Relaxed structures: W(110) on WC-ended W2C(110) (ζ-Fe2N structure)

The metal film is strained to fit the substrate, and the learned potential PET-MAD placed it. DFT then relaxed the substrate's upper half and the film's two nearest planes, with the rest of the film rigid.

The substrate's slab alone (24 C and 48 W atoms), relaxed in r2SCAN+rVV10:
72
Lattice="0 5.1952 0 -15.3576 0 0 0 0 29.7365" pbc="T T F"
C -14.22 1.214 5.5
C -6.541 1.214 5.5
C -10.38 1.382 5.501
C -2.702 1.382 5.501
W -8.481 0.579 5.801
W -0.802 0.579 5.801
W -12.321 2.018 5.8
W -4.642 2.018 5.8
C -11.707 3.89 6.342
C -7.867 3.902 6.342
C -4.028 3.89 6.342
C -0.188 3.902 6.342
W -9.785 3.062 6.638
W -2.106 3.062 6.638
W -13.625 4.73 6.638
W -5.946 4.73 6.638
W -10.972 0.368 7.41
W -3.293 0.368 7.41
W -14.811 2.228 7.411
W -7.132 2.228 7.411
W -12.086 3.017 8.35
W -4.407 3.017 8.35
W -8.247 4.775 8.35
W -0.568 4.775 8.35
W -13.316 0.405 9.237
W -5.637 0.405 9.237
W -9.476 2.193 9.237
W -1.797 2.193 9.237
C -15.223 1.325 9.292
C -11.383 1.272 9.292
C -7.544 1.325 9.292
C -3.704 1.272 9.292
W -14.483 3.019 10.249
W -6.804 3.019 10.249
C -12.554 3.896 10.202
C -8.715 3.896 10.202
C -4.875 3.896 10.202
C -1.036 3.896 10.202
W -10.644 4.774 10.249
W -2.965 4.774 10.249
W -7.961 0.405 11.168
W -0.282 0.405 11.168
W -11.8 2.192 11.168
W -4.121 2.192 11.168
W -9.27 3.028 12.064
W -1.591 3.028 12.064
W -13.109 4.765 12.064
W -5.43 4.765 12.064
W -10.403 0.321 13.004
W -2.725 0.321 13.004
C -12.327 1.313 12.962
C -8.487 1.284 12.962
C -4.648 1.313 12.962
C -0.808 1.284 12.962
W -14.243 2.276 13.003
W -6.565 2.276 13.003
W -11.496 3.021 13.975
W -3.817 3.021 13.975
W -15.335 4.772 13.975
W -7.656 4.772 13.975
W -12.92 0.472 14.72
W -5.242 0.472 14.72
W -9.081 2.126 14.719
W -1.403 2.126 14.719
W -13.942 3.067 15.49
W -6.264 3.067 15.49
W -10.105 4.724 15.49
W -2.426 4.724 15.49
C -8.32 3.736 15.748
C -0.641 3.736 15.748
C -12.159 4.056 15.749
C -4.48 4.056 15.749

The strained film alone (44 W atoms), relaxed in r2SCAN+rVV10:
44
Lattice="0 5.1952 0 -15.3576 0 0 0 0 29.7365" pbc="T T F"
W -2.612 0.205 18.047
W -15.177 0.677 18.047
W -12.385 1.149 18.047
W -9.592 1.622 18.047
W -6.8 2.094 18.047
W -4.008 2.566 18.047
W -1.216 3.038 18.047
W -13.781 3.511 18.047
W -10.989 3.983 18.047
W -8.196 4.455 18.047
W -5.404 4.928 18.047
W -10.289 0.205 20.181
W -7.496 0.677 20.181
W -4.704 1.149 20.181
W -1.912 1.621 20.181
W -14.477 2.094 20.181
W -11.685 2.566 20.181
W -8.893 3.038 20.181
W -6.1 3.511 20.181
W -3.308 3.983 20.181
W -0.516 4.455 20.181
W -13.081 4.927 20.181
W -2.61 0.204 22.399
W -15.175 0.676 22.399
W -12.383 1.148 22.399
W -9.591 1.621 22.399
W -6.798 2.093 22.399
W -4.006 2.565 22.399
W -1.214 3.037 22.399
W -13.779 3.51 22.399
W -10.987 3.982 22.399
W -8.195 4.454 22.399
W -5.402 4.927 22.399
W -10.289 0.204 24.635
W -7.496 0.676 24.635
W -4.704 1.148 24.635
W -1.912 1.621 24.635
W -14.477 2.093 24.635
W -11.685 2.565 24.635
W -8.893 3.038 24.635
W -6.1 3.51 24.635
W -3.308 3.982 24.635
W -0.516 4.454 24.635
W -13.081 4.927 24.635
